Relaxed structures from a DFT study of the intrinsic stacking fault on (111) in a random zinc-blende Ga0.75Al0.25As alloy

They can include metastable forms and reference structures, such as a clean host or a free molecule. Learned potentials proposed many of the starting structures, and made any amorphous part.

The alloy (18 Al, 72 As and 54 Ga atoms), relaxed in r2SCAN:
144
Lattice="12.0311 -6.9461 0 0 13.8923 0 -2.0052 1.1577 19.6789" pbc="T T T"
Ga 8.023 -4.629 0.418
Ga 2.005 -1.159 0.424
Ga 6.018 -1.16 0.418
Ga 10.022 -1.157 0.422
Ga -0.001 2.314 0.423
Al 4.008 2.311 0.413
Ga 8.025 2.316 0.417
Al 2.002 5.787 0.414
Ga 6.022 5.789 0.417
Ga 10.027 5.789 0.422
Ga -0.004 9.269 0.423
Al 4.011 9.264 0.415
As 8.019 -4.631 2.885
As 2.005 -1.156 2.89
As 6.015 -1.158 2.885
As 10.024 -1.159 2.888
As -0.004 2.315 2.888
As 4.011 2.312 2.88
As 8.024 2.313 2.884
As 2.007 5.787 2.88
As 6.018 5.789 2.885
As 10.025 5.789 2.887
As 0.001 9.264 2.887
As 4.009 9.265 2.881
Ga 6.014 -3.471 3.707
Ga 10.019 -3.475 3.707
Ga 4.011 -0.002 3.707
Ga 8.02 -0.002 3.706
Ga 2.005 3.468 3.704
Al 6.018 3.47 3.7
Ga 10.027 3.474 3.706
Al 0.001 6.945 3.7
Ga 8.022 6.948 3.705
Al 4.011 6.95 3.7
Ga 2.005 10.424 3.707
Ga -0.003 13.892 3.707
As 6.014 -3.473 6.16
As 10.025 -3.472 6.163
As -0.001 0 6.162
As 4.01 -0.001 6.162
As 8.022 -0.001 6.162
As 2.005 3.473 6.16
As 6.017 3.473 6.156
As 10.026 3.473 6.16
As 0 6.946 6.156
As 4.011 6.945 6.157
As 8.018 6.947 6.161
As 2.004 10.421 6.162
Ga 4.011 -2.316 6.978
Ga 8.017 -2.318 6.978
Al 2.005 1.158 6.976
Ga 6.017 1.156 6.978
Ga 10.029 1.159 6.979
Al 0.002 4.632 6.977
Al 4.011 4.63 6.978
Ga 8.023 4.631 6.977
Ga 2.006 8.106 6.978
Ga 6.014 8.107 6.979
Ga 10.022 8.102 6.977
Ga -0.002 11.576 6.978
As 10.028 -5.788 9.434
As 8.024 -2.315 9.434
As 2.006 1.155 9.433
As 6.019 1.157 9.434
As 10.028 1.155 9.436
As 0.002 4.627 9.432
As 4.014 4.628 9.432
As 8.022 4.632 9.433
As 2.007 8.103 9.433
As 6.017 8.103 9.435
As 0.003 11.578 9.434
As 4.009 11.576 9.433
Ga 8.021 -4.631 10.25
Ga 6.012 -1.16 10.247
Al 8.026 2.319 10.249
Ga 4.01 9.262 10.249
Ga 2.006 -1.158 10.254
Al 10.032 -1.161 10.253
Ga 0.003 2.313 10.255
Ga 4.009 2.311 10.254
Ga 2.009 5.784 10.252
Al 6.016 5.788 10.251
Ga 10.028 5.79 10.251
Ga 0.003 9.264 10.25
As 8.018 -4.63 12.708
As 6.013 -1.157 12.705
As 10.022 -1.154 12.708
As -0.001 2.316 12.709
As 4.011 2.315 12.708
As 8.019 2.317 12.706
As 2.003 5.789 12.707
As 6.015 5.791 12.706
As 10.024 5.792 12.708
As -0.003 9.262 12.708
As 4.009 9.261 12.706
As 2.003 12.734 12.708
Al 6.011 -3.472 13.523
Ga 10.025 -3.473 13.526
Ga 0 0.001 13.524
Ga 4.007 0.001 13.523
Al 8.015 0.001 13.527
Ga 2.007 3.473 13.523
Ga 6.015 3.477 13.528
Ga 10.023 3.479 13.524
Al -0.001 6.944 13.527
Ga 4.009 6.944 13.524
Ga 8.018 6.946 13.527
Ga 2.003 10.417 13.523
As 6.018 -3.475 15.979
As 10.025 -3.473 15.982
As 0.001 0.001 15.981
As 4.012 -0.002 15.98
As 8.019 -0.001 15.981
As 2.007 3.472 15.979
As 6.015 3.471 15.982
As 10.027 3.473 15.981
As -0.002 6.95 15.981
As 4.012 6.945 15.979
As 8.024 6.949 15.982
As 2.005 10.419 15.98
Al 10.029 -5.786 16.806
Ga 4.014 -2.318 16.804
Ga 8.019 -2.315 16.808
Ga 2.008 1.156 16.802
Ga 6.014 1.156 16.806
Al 10.021 1.159 16.809
Ga 0 4.631 16.802
Ga 4.013 4.632 16.804
Ga 8.018 4.632 16.801
Ga 2.01 8.101 16.804
Ga 6.014 8.102 16.805
Al -0.001 11.58 16.803
As 10.027 -5.788 19.273
As 4.013 -2.316 19.27
As 8.022 -2.315 19.274
As 2.006 1.153 19.27
As 6.014 1.158 19.272
As 10.023 1.163 19.272
As -0.002 4.629 19.27
As 4.011 4.629 19.27
As 8.02 4.634 19.27
As 2.006 8.104 19.27
As 6.019 8.105 19.272
As -0.001 11.577 19.269

The alloy (18 Al, 72 As and 54 Ga atoms), relaxed in r2SCAN:
144
Lattice="12.0311 -6.9461 0 0 13.8923 0 0 -2.3154 19.679" pbc="T T T"
Ga 8.024 -4.633 0.417
Ga 12.029 -4.629 0.422
Ga 2.003 -1.159 0.426
Al 6.012 -1.163 0.414
Ga 10.03 -1.156 0.422
Al 4.009 2.312 0.412
Ga 8.027 2.316 0.416
Ga 2.001 5.795 0.418
Al 6.019 5.79 0.413
Ga 10.03 5.791 0.421
Ga 0 9.264 0.426
Ga 4.008 9.26 0.42
As 8.021 -4.631 2.884
As 2.002 -1.159 2.89
As 6.016 -1.162 2.881
As 10.028 -1.161 2.886
As -0.001 2.314 2.888
As 4.012 2.313 2.879
As 8.023 2.315 2.884
As 2.007 5.79 2.884
As 6.014 5.791 2.88
As 10.024 5.789 2.886
As -0.001 9.263 2.889
As 4.009 9.262 2.887
Ga 12.025 -6.948 3.707
Ga 6.016 -3.477 3.707
Ga 10.026 -3.476 3.706
Ga 4.01 -0.005 3.705
Al 8.023 -0.003 3.701
Al 2.007 3.472 3.7
Al 6.016 3.477 3.699
Ga 10.026 3.475 3.706
Ga 0.002 6.946 3.705
Ga 4.011 6.95 3.706
Ga 8.018 6.948 3.707
Ga 2.003 10.417 3.708
As 6.015 -3.475 6.161
As 10.028 -3.475 6.162
As -0.001 0 6.163
As 4.011 -0.001 6.161
As 8.022 0 6.157
As 2.005 3.472 6.156
As 6.017 3.471 6.157
As 10.023 3.473 6.161
As 0.001 6.945 6.16
As 4.009 6.947 6.161
As 8.02 6.946 6.16
As 2.004 10.418 6.163
Ga 10.022 -5.792 6.979
Al 4.01 -2.315 6.976
Ga 8.022 -2.318 6.977
Al 2.007 1.158 6.978
Al 6.017 1.157 6.978
Ga 10.028 1.157 6.977
Ga 0.003 4.632 6.979
Ga 4.011 4.633 6.978
Ga 8.018 4.634 6.979
Ga 12.027 4.629 6.977
Ga 2.003 8.103 6.978
Ga 6.016 8.103 6.977
As 10.027 -5.785 9.434
As 4.009 -2.315 9.433
As 8.023 -2.313 9.433
As 2.005 1.158 9.433
As 6.017 1.158 9.432
As 10.025 1.162 9.433
As 0.001 4.632 9.436
As 4.011 4.633 9.433
As 8.02 4.633 9.435
As 2.006 8.108 9.434
As 6.012 8.106 9.433
As 0.001 11.58 9.433
Ga 8.016 -4.63 10.247
Al 10.03 -1.152 10.25
Ga 6.014 5.791 10.249
Ga 10.025 5.79 10.25
Ga 2.007 -1.158 10.255
Ga 6.013 -1.16 10.253
Al 0.004 2.314 10.254
Ga 4.013 2.313 10.252
Al 8.02 2.317 10.251
Ga 2.007 5.793 10.251
Ga 0.001 9.265 10.251
Ga 4.01 9.264 10.254
As 8.019 -4.632 12.705
As 12.029 -4.631 12.708
As 2.006 -1.16 12.709
As 6.017 -1.161 12.708
As 10.026 -1.159 12.706
As 4.011 2.313 12.707
As 8.022 2.315 12.706
As 2.003 5.785 12.708
As 6.016 5.785 12.705
As 10.025 5.786 12.708
As 0 9.262 12.708
As 4.01 9.258 12.708
Ga 6.014 -3.474 13.524
Al 10.021 -3.474 13.527
Ga 0 -0.003 13.526
Ga 4.013 -0.002 13.523
Ga 8.022 0.001 13.528
Ga 12.03 0.003 13.525
Al 2.006 3.468 13.527
Ga 6.015 3.469 13.525
Ga 10.025 3.471 13.527
Ga 4.01 6.942 13.523
Al 8.018 6.946 13.523
Ga 2.007 10.418 13.524
As 12.03 -6.945 15.982
As 6.017 -3.475 15.981
As 10.025 -3.472 15.981
As 4.01 0.001 15.979
As 8.02 -0.001 15.981
As 2.003 3.477 15.981
As 6.016 3.474 15.98
As 10.029 3.476 15.982
As 0.001 6.948 15.982
As 4.009 6.946 15.98
As 8.023 6.946 15.978
As 2.005 10.42 15.981
Ga 10.024 -5.787 16.808
Ga 4.011 -2.315 16.801
Ga 8.02 -2.316 16.807
Al 12.027 -2.315 16.808
Ga 2.004 1.161 16.804
Ga 6.016 1.158 16.802
Ga 10.023 1.159 16.802
Ga 4.011 4.631 16.804
Ga 8.022 4.631 16.804
Al 2.006 8.106 16.804
Ga 6.017 8.098 16.805
Al 0.003 11.58 16.806
As 10.026 -5.786 19.273
As 4.007 -2.319 19.269
As 8.02 -2.318 19.272
As 12.029 -2.31 19.272
As 2.003 1.162 19.271
As 6.016 1.157 19.268
As 10.028 1.161 19.271
As 4.01 4.63 19.27
As 8.025 4.63 19.27
As 2.004 8.105 19.272
As 6.016 8.098 19.271
As 0.002 11.578 19.272

The alloy (18 Al, 72 As and 54 Ga atoms), relaxed in r2SCAN:
144
Lattice="12.0311 -6.9461 0 0 13.8923 0 2.0052 1.1577 19.6792" pbc="T T T"
Ga 12.035 -4.628 0.422
Ga 6.013 -1.161 0.418
Ga 10.029 -1.159 0.421
Ga 4.007 2.313 0.419
Al 8.018 2.311 0.413
Ga 12.035 2.318 0.424
Ga 2.001 5.791 0.42
Al 6.015 5.785 0.413
Ga 10.033 5.789 0.419
Ga 4.006 9.267 0.419
Al 8.024 9.263 0.412
Ga 2.005 12.735 0.426
As 12.03 -4.629 2.887
As 6.014 -1.156 2.886
As 10.026 -1.157 2.887
As 4.007 2.314 2.886
As 8.021 2.313 2.88
As 12.034 2.314 2.888
As 2.005 5.787 2.887
As 6.018 5.786 2.879
As 10.028 5.789 2.886
As 4.013 9.263 2.885
As 8.02 9.265 2.879
As 2.006 12.736 2.889
Ga 10.024 -3.471 3.707
Ga 4.009 -0.001 3.708
Ga 8.02 -0.002 3.707
Ga 12.032 -0.003 3.706
Ga 2.001 3.472 3.707
Ga 6.014 3.468 3.703
Al 10.028 3.471 3.702
Al 4.013 6.945 3.7
Ga 12.033 6.949 3.706
Al 8.022 6.951 3.7
Ga 2.009 10.419 3.706
Ga 6.016 10.424 3.706
As 10.025 -3.473 6.16
As 4.01 0 6.163
As 8.021 -0.001 6.161
As 12.034 -0.001 6.162
As 2.005 3.474 6.163
As 6.016 3.473 6.16
As 10.027 3.474 6.158
As 4.011 6.946 6.156
As 8.022 6.946 6.157
As 12.029 6.947 6.161
As 2.006 10.419 6.161
As 6.015 10.421 6.161
Ga 8.021 -2.316 6.977
Ga 12.027 -2.318 6.978
Ga 2.001 1.156 6.977
Al 6.016 1.158 6.976
Ga 10.028 1.155 6.977
Al 4.013 4.632 6.978
Al 8.022 4.63 6.978
Ga 12.034 4.631 6.977
Ga 2.008 8.105 6.979
Ga 6.016 8.106 6.978
Ga 10.024 8.107 6.979
Ga 4.008 11.576 6.978
As 8.016 -2.316 9.433
As 12.031 -2.315 9.434
As 2.004 1.158 9.433
As 6.013 1.155 9.434
As 10.026 1.157 9.433
As 4.009 4.628 9.433
As 8.021 4.628 9.432
As 12.029 4.632 9.433
As 2.004 8.101 9.436
As 6.014 8.103 9.433
As 10.023 8.103 9.435
As 4.01 11.578 9.434
Ga 12.029 -4.631 10.249
Ga 10.02 -1.16 10.247
Al 12.033 2.319 10.249
Ga 8.018 9.262 10.249
Ga 6.014 -1.158 10.254
Ga 4.011 2.313 10.256
Ga 8.017 2.311 10.254
Al 2.008 5.785 10.254
Ga 6.017 5.784 10.252
Al 10.023 5.788 10.251
Ga 4.011 9.264 10.251
Ga 2.005 12.736 10.251
As 12.032 -4.629 12.707
As 6.017 -1.158 12.709
As 10.026 -1.157 12.705
As 4.013 2.316 12.709
As 8.025 2.316 12.709
As 12.033 2.317 12.706
As 2.005 5.792 12.708
As 6.017 5.789 12.707
As 10.029 5.791 12.706
As 4.01 9.261 12.708
As 8.023 9.261 12.705
As 2.007 12.738 12.708
Al 10.024 -3.471 13.523
Ga 4.013 0.001 13.525
Ga 8.02 0.001 13.524
Al 12.028 0.001 13.527
Ga 2.007 3.473 13.526
Ga 6.02 3.473 13.523
Ga 10.028 3.477 13.529
Al 4.013 6.943 13.528
Ga 8.022 6.944 13.524
Ga 12.031 6.946 13.526
Ga 2.005 10.425 13.525
Ga 6.017 10.417 13.523
As 10.027 -3.473 15.979
As 4.011 0.001 15.981
As 8.02 -0.002 15.98
As 12.03 0 15.981
As 2.004 3.474 15.982
As 6.014 3.472 15.979
As 10.024 3.47 15.982
As 4.008 6.949 15.981
As 8.019 6.946 15.98
As 12.034 6.949 15.981
As 2.006 10.419 15.981
As 6.014 10.418 15.98
Ga 8.019 -2.318 16.804
Ga 12.03 -2.313 16.807
Al 2.008 1.16 16.806
Ga 6.017 1.158 16.804
Ga 10.023 1.153 16.806
Ga 4.011 4.633 16.805
Ga 8.018 4.63 16.802
Ga 12.029 4.633 16.802
Al 2.001 8.104 16.809
Ga 6.016 8.103 16.806
Ga 10.025 8.102 16.803
Al 4.011 11.579 16.803
As 8.019 -2.318 19.27
As 12.035 -2.314 19.272
As 2.009 1.161 19.272
As 6.014 1.157 19.272
As 10.026 1.153 19.272
As 4.011 4.632 19.272
As 8.018 4.628 19.269
As 12.032 4.629 19.27
As 2.003 8.108 19.273
As 6.015 8.107 19.272
As 10.028 8.102 19.269
As 4.009 11.58 19.27

The alloy (18 Al, 72 As and 54 Ga atoms), relaxed in r2SCAN:
144
Lattice="12.0311 -6.9461 0 0 13.8923 0 0 -2.3154 19.6788" pbc="T T T"
Ga 10.029 -5.79 0.404
Ga 4.008 -2.313 0.402
Ga 8.022 -2.316 0.399
Ga 12.028 -2.314 0.403
Ga 2.001 1.154 0.402
Al 6.015 1.159 0.402
Ga 10.029 1.158 0.404
Al 4.009 4.635 0.4
Ga 8.026 4.632 0.399
Ga 2.004 8.107 0.406
Al 6.014 8.106 0.402
Ga 0.001 11.577 0.406
As 10.028 -5.788 2.87
As 4.012 -2.32 2.869
As 8.021 -2.317 2.868
As 12.028 -2.315 2.869
As 2.003 1.159 2.868
As 6.015 1.16 2.866
As 10.024 1.161 2.869
As 4.01 4.636 2.865
As 8.023 4.631 2.868
As 2.007 8.104 2.872
As 6.016 8.102 2.868
As 0.002 11.577 2.871
Ga 6.02 -3.478 3.697
Ga 10.024 -3.474 3.696
Ga -0.001 -0.003 3.696
Ga 4.007 -0.005 3.69
Al 8.02 -0.002 3.694
Ga 12.029 0.003 3.693
Al 2.006 3.479 3.692
Al 6.014 3.478 3.693
Ga 10.03 3.477 3.695
Ga 8.024 6.947 3.696
Ga 4.011 6.951 3.702
Ga 2.004 10.418 3.696
As 12.03 -6.948 6.163
As 6.018 -3.475 6.163
As 10.028 -3.476 6.164
As 4.011 -0.001 6.157
As 8.023 -0.002 6.16
As 2.005 3.476 6.158
As 6.016 3.476 6.16
As 10.023 3.472 6.162
As -0.001 6.946 6.16
As 4.009 6.949 6.167
As 8.021 6.945 6.161
As 2.003 10.417 6.162
Ga 10.023 -5.793 6.982
Al 4.01 -2.316 6.974
Ga 8.024 -2.32 6.984
Al 2.007 1.158 6.976
Al 6.016 1.158 6.975
Ga 10.028 1.157 6.981
Ga 0.002 4.633 6.984
Ga 4.01 4.634 6.986
Ga 8.02 4.634 6.985
Ga 12.026 4.627 6.981
Ga 2.001 8.103 6.983
Ga 6.018 8.102 6.982
As 10.027 -5.788 9.438
As 4.009 -2.318 9.432
As 8.022 -2.315 9.439
As 2.006 1.155 9.432
As 6.017 1.155 9.431
As 10.025 1.16 9.437
As 0.001 4.629 9.439
As 4.01 4.63 9.439
As 8.02 4.63 9.439
As 2.006 8.106 9.438
As 6.013 8.103 9.437
As 0.001 11.578 9.437
Ga 8.016 -4.633 10.252
Ga 2.008 -1.159 10.256
Ga 6.012 -1.161 10.255
Al 10.03 -1.154 10.253
Al 0.006 2.312 10.255
Ga 4.013 2.31 10.255
Al 8.018 2.315 10.253
Ga 2.007 5.792 10.255
Ga 6.014 5.789 10.254
Ga 10.025 5.789 10.253
Ga 0 9.263 10.254
Ga 4.01 9.263 10.256
As 8.019 -4.629 12.71
As 12.029 -4.627 12.71
As 2.007 -1.156 12.71
As 6.017 -1.156 12.71
As 10.027 -1.156 12.709
As 4.011 2.316 12.71
As 8.021 2.318 12.709
As 2.004 5.789 12.712
As 6.016 5.789 12.71
As 10.024 5.79 12.711
As 0 9.265 12.711
As 4.01 9.263 12.71
Ga 6.014 -3.47 13.526
Al 10.022 -3.472 13.529
Ga 0.001 -0.001 13.527
Ga 4.013 0 13.526
Ga 8.022 0.004 13.531
Ga 12.03 0.006 13.528
Al 2.006 3.47 13.529
Ga 6.015 3.472 13.528
Ga 10.025 3.473 13.529
Ga 4.01 6.946 13.526
Al 8.018 6.948 13.527
Ga 2.007 10.421 13.526
As 12.03 -6.947 15.984
As 6.016 -3.475 15.983
As 10.025 -3.476 15.984
As 4.011 -0.002 15.983
As 8.019 -0.004 15.985
As 2.004 3.473 15.984
As 6.016 3.471 15.984
As 10.028 3.473 15.984
As 0.001 6.944 15.985
As 4.011 6.944 15.983
As 8.021 6.943 15.984
As 2.006 10.417 15.983
Ga 10.024 -5.79 16.805
Ga 4.011 -2.317 16.799
Ga 8.021 -2.32 16.804
Al 12.028 -2.318 16.804
Ga 2.005 1.156 16.802
Ga 6.017 1.157 16.8
Ga 10.022 1.157 16.799
Ga 4.011 4.629 16.801
Ga 8.021 4.627 16.803
Al 2.006 8.104 16.799
Ga 6.017 8.102 16.802
Al 0.003 11.577 16.8
As 10.026 -5.79 19.259
As 4.01 -2.314 19.256
As 8.021 -2.314 19.258
As 2.005 1.157 19.257
As 6.015 1.159 19.256
As 10.029 1.158 19.256
As 0.001 4.633 19.258
As 4.01 4.634 19.257
As 8.021 4.633 19.258
As 2.005 8.105 19.256
As 6.015 8.105 19.258
As 0 11.576 19.256

The alloy (18 Al, 72 As and 54 Ga atoms), relaxed in r2SCAN:
144
Lattice="12.0311 -6.9461 0 0 13.8923 0 2.0052 1.1577 19.6791" pbc="T T T"
Ga 8.021 -2.315 0.399
Ga 12.03 -2.316 0.403
Ga 2.001 1.156 0.402
Al 6.016 1.158 0.401
Ga 10.026 1.154 0.403
Al 4.008 4.631 0.4
Ga 8.023 4.629 0.397
Ga 12.033 4.632 0.407
Ga 2.001 8.106 0.406
Al 6.014 8.107 0.403
Ga 10.03 8.102 0.403
Ga 4.008 11.579 0.402
As 8.021 -2.316 2.868
As 12.033 -2.316 2.87
As 2.008 1.158 2.869
As 6.016 1.154 2.867
As 10.024 1.155 2.869
As 4.008 4.632 2.866
As 8.02 4.632 2.866
As 12.03 4.633 2.871
As 2.003 8.104 2.871
As 6.014 8.108 2.867
As 10.028 8.103 2.869
As 4.011 11.578 2.87
Ga 10.028 -3.473 3.693
Ga 4.009 -0.001 3.699
Ga 8.023 -0.005 3.697
Ga 12.029 -0.001 3.695
Ga 2.004 3.47 3.699
Ga 6.014 3.469 3.692
Al 10.026 3.471 3.692
Al 4.011 6.95 3.695
Ga 12.036 6.95 3.695
Al 8.019 6.951 3.691
Ga 2.005 10.422 3.694
Ga 6.016 10.424 3.699
As 10.025 -3.473 6.16
As 4.007 -0.002 6.164
As 8.024 -0.003 6.162
As 12.034 -0.002 6.163
As 2.004 3.472 6.164
As 6.017 3.473 6.158
As 10.028 3.471 6.159
As 4.01 6.949 6.16
As 8.021 6.949 6.159
As 12.028 6.946 6.162
As 2.005 10.419 6.161
As 6.015 10.423 6.165
Ga 8.023 -2.317 6.983
Ga 12.027 -2.319 6.982
Ga 2 1.155 6.982
Al 6.016 1.157 6.973
Ga 10.029 1.154 6.984
Al 4.013 4.632 6.976
Al 8.022 4.631 6.976
Ga 12.034 4.631 6.981
Ga 2.007 8.107 6.984
Ga 6.016 8.108 6.985
Ga 10.025 8.108 6.983
Ga 4.007 11.576 6.983
As 8.018 -2.315 9.437
As 12.033 -2.314 9.437
As 2.007 1.159 9.438
As 6.015 1.156 9.432
As 10.028 1.159 9.438
As 4.012 4.628 9.432
As 8.022 4.629 9.432
As 12.03 4.633 9.437
As 2.006 8.103 9.44
As 6.016 8.104 9.439
As 10.025 8.104 9.439
As 4.012 11.579 9.438
Ga 12.03 -4.63 10.253
Ga 6.016 -1.156 10.257
Ga 10.022 -1.159 10.251
Ga 4.013 2.314 10.257
Ga 8.017 2.312 10.256
Al 12.035 2.32 10.253
Al 2.011 5.785 10.255
Ga 6.018 5.784 10.255
Al 10.024 5.788 10.253
Ga 4.012 9.265 10.255
Ga 8.019 9.263 10.254
Ga 2.006 12.736 10.254
As 12.028 -4.632 12.711
As 6.014 -1.16 12.711
As 10.023 -1.159 12.709
As 4.01 2.314 12.71
As 8.021 2.314 12.711
As 12.03 2.314 12.709
As 2.002 5.789 12.71
As 6.014 5.787 12.71
As 10.025 5.788 12.708
As 4.007 9.259 12.712
As 8.019 9.259 12.71
As 2.003 12.735 12.71
Al 10.022 -3.473 13.527
Ga 4.011 0 13.526
Ga 8.018 0 13.527
Al 12.026 -0.001 13.529
Ga 2.004 3.47 13.527
Ga 6.017 3.471 13.527
Ga 10.026 3.475 13.531
Al 4.01 6.941 13.529
Ga 8.019 6.943 13.528
Ga 12.029 6.944 13.529
Ga 2.003 10.423 13.528
Ga 6.014 10.417 13.526
As 10.028 -3.473 15.984
As 4.013 0.001 15.983
As 8.022 0.001 15.983
As 12.032 0 15.984
As 2.005 3.475 15.983
As 6.018 3.474 15.983
As 10.027 3.472 15.985
As 4.011 6.949 15.984
As 8.023 6.948 15.984
As 12.035 6.949 15.984
As 2.008 10.421 15.985
As 6.018 10.419 15.983
Ga 8.023 -2.315 16.803
Ga 12.03 -2.314 16.805
Al 2.009 1.16 16.8
Ga 6.017 1.159 16.8
Ga 10.027 1.155 16.803
Ga 4.011 4.631 16.801
Ga 8.024 4.633 16.8
Ga 12.029 4.632 16.799
Al 2.004 8.104 16.804
Ga 6.018 8.104 16.802
Ga 10.028 8.102 16.803
Al 4.012 11.579 16.799
As 8.02 -2.314 19.258
As 12.031 -2.317 19.259
As 2.006 1.156 19.256
As 6.015 1.159 19.257
As 10.024 1.157 19.258
As 4.009 4.629 19.257
As 8.019 4.631 19.256
As 12.034 4.629 19.257
As 2.005 8.104 19.258
As 6.014 8.105 19.258
As 10.026 8.105 19.257
As 4.01 11.577 19.256

The alloy (18 Al, 72 As and 54 Ga atoms), relaxed in r2SCAN:
144
Lattice="12.0311 -6.9461 0 0 13.8923 0 -2.0052 1.1577 19.6789" pbc="T T T"
Ga 10.029 -5.791 0.403
Ga 4.009 -2.314 0.402
Ga 8.023 -2.314 0.4
Ga 2.002 1.155 0.402
Al 6.017 1.156 0.403
Ga 10.025 1.157 0.403
Ga -0.001 4.628 0.402
Al 4.009 4.632 0.401
Ga 8.027 4.631 0.399
Ga 2.004 8.107 0.404
Al 6.017 8.106 0.403
Ga 0.001 11.577 0.407
As 10.028 -5.789 2.87
As 4.012 -2.316 2.869
As 8.022 -2.314 2.869
As 2.006 1.152 2.868
As 6.016 1.156 2.868
As 10.021 1.159 2.869
As -0.003 4.631 2.868
As 4.01 4.632 2.866
As 8.019 4.633 2.868
As 2.007 8.106 2.869
As 6.019 8.104 2.868
As 0 11.576 2.871
Ga 6.019 -3.472 3.697
Ga 10.024 -3.476 3.696
Ga 4.013 -0.005 3.698
Ga 8.019 -0.001 3.699
Ga 2.002 3.469 3.69
Al 6.015 3.47 3.694
Ga 10.024 3.476 3.694
Ga 8.026 6.948 3.697
Al -0.001 6.952 3.69
Al 4.012 6.951 3.694
Ga 2.006 10.422 3.696
Ga -0.001 13.891 3.696
As 6.015 -3.473 6.162
As 10.024 -3.474 6.163
As 4.012 -0.002 6.163
As 8.023 -0.002 6.166
As 2.005 3.473 6.157
As 6.018 3.472 6.16
As 10.025 3.473 6.161
As 0 6.949 6.157
As 4.009 6.949 6.161
As 8.018 6.946 6.163
As 2.005 10.422 6.163
As -0.003 13.891 6.162
Ga 4.011 -2.317 6.983
Ga 8.017 -2.319 6.983
Al 2.004 1.157 6.974
Ga 6.017 1.155 6.984
Ga 10.028 1.161 6.984
Al 0.001 4.632 6.974
Al 4.01 4.631 6.976
Ga 8.023 4.63 6.983
Ga 2.004 8.109 6.985
Ga 6.013 8.108 6.984
Ga 10.021 8.101 6.982
Ga -0.003 11.576 6.982
As 10.026 -5.787 9.437
As 8.022 -2.314 9.438
As 2.004 1.156 9.432
As 6.016 1.158 9.438
As 10.027 1.157 9.44
As 0.001 4.629 9.431
As 4.011 4.629 9.432
As 8.019 4.634 9.438
As 2.005 8.104 9.439
As 6.014 8.104 9.439
As 0.001 11.58 9.437
As 4.007 11.577 9.437
Ga 8.02 -4.631 10.254
Ga 2.005 -1.156 10.257
Ga 6.011 -1.159 10.251
Al 10.031 -1.161 10.255
Ga 0.003 2.315 10.256
Ga 4.006 2.312 10.256
Al 8.024 2.32 10.253
Ga 2.007 5.784 10.254
Al 6.013 5.788 10.253
Ga 10.027 5.79 10.254
Ga 0.002 9.266 10.255
Ga 4.009 9.263 10.254
As 8.021 -4.632 12.711
As 2.007 -1.159 12.711
As 6.016 -1.159 12.709
As 10.026 -1.157 12.709
As 0.003 2.314 12.71
As 4.014 2.314 12.711
As 8.023 2.314 12.709
As 2.007 5.787 12.709
As 6.018 5.788 12.709
As 10.028 5.789 12.71
As 0.001 9.259 12.712
As 4.012 9.259 12.71
Al 6.014 -3.473 13.527
Ga 10.028 -3.476 13.527
Ga 0.003 0 13.526
Ga 4.01 0 13.527
Al 8.019 -0.001 13.529
Ga 2.009 3.471 13.526
Ga 6.018 3.475 13.531
Ga 10.026 3.477 13.528
Al 0.002 6.941 13.529
Ga 4.011 6.943 13.528
Ga 8.021 6.944 13.529
Ga 2.006 10.417 13.526
As 6.014 -3.473 15.984
As 10.023 -3.472 15.984
As -0.001 0.001 15.983
As 4.009 0.001 15.983
As 8.018 0 15.984
As 2.004 3.474 15.983
As 6.013 3.472 15.985
As 10.025 3.474 15.985
As -0.002 6.949 15.983
As 4.009 6.947 15.984
As 8.021 6.949 15.984
As 2.004 10.42 15.984
Al 10.027 -5.786 16.801
Ga 4.01 -2.315 16.803
Ga 8.017 -2.314 16.805
Ga 2.004 1.159 16.8
Ga 6.014 1.155 16.803
Al 10.022 1.158 16.804
Ga -0.002 4.632 16.801
Ga 4.01 4.632 16.801
Ga 8.016 4.632 16.799
Ga 2.005 8.104 16.802
Ga 6.015 8.102 16.802
Al -0.001 11.579 16.799
As 4.011 -2.314 19.258
As 8.021 -2.318 19.259
As 2.005 1.159 19.257
As 6.015 1.157 19.258
As 10.026 1.159 19.258
As 0.001 4.629 19.257
As 4.011 4.63 19.257
As 8.024 4.63 19.257
As 2.007 8.106 19.258
As 6.017 8.105 19.258
As 10.027 8.102 19.256
As 0 11.578 19.256
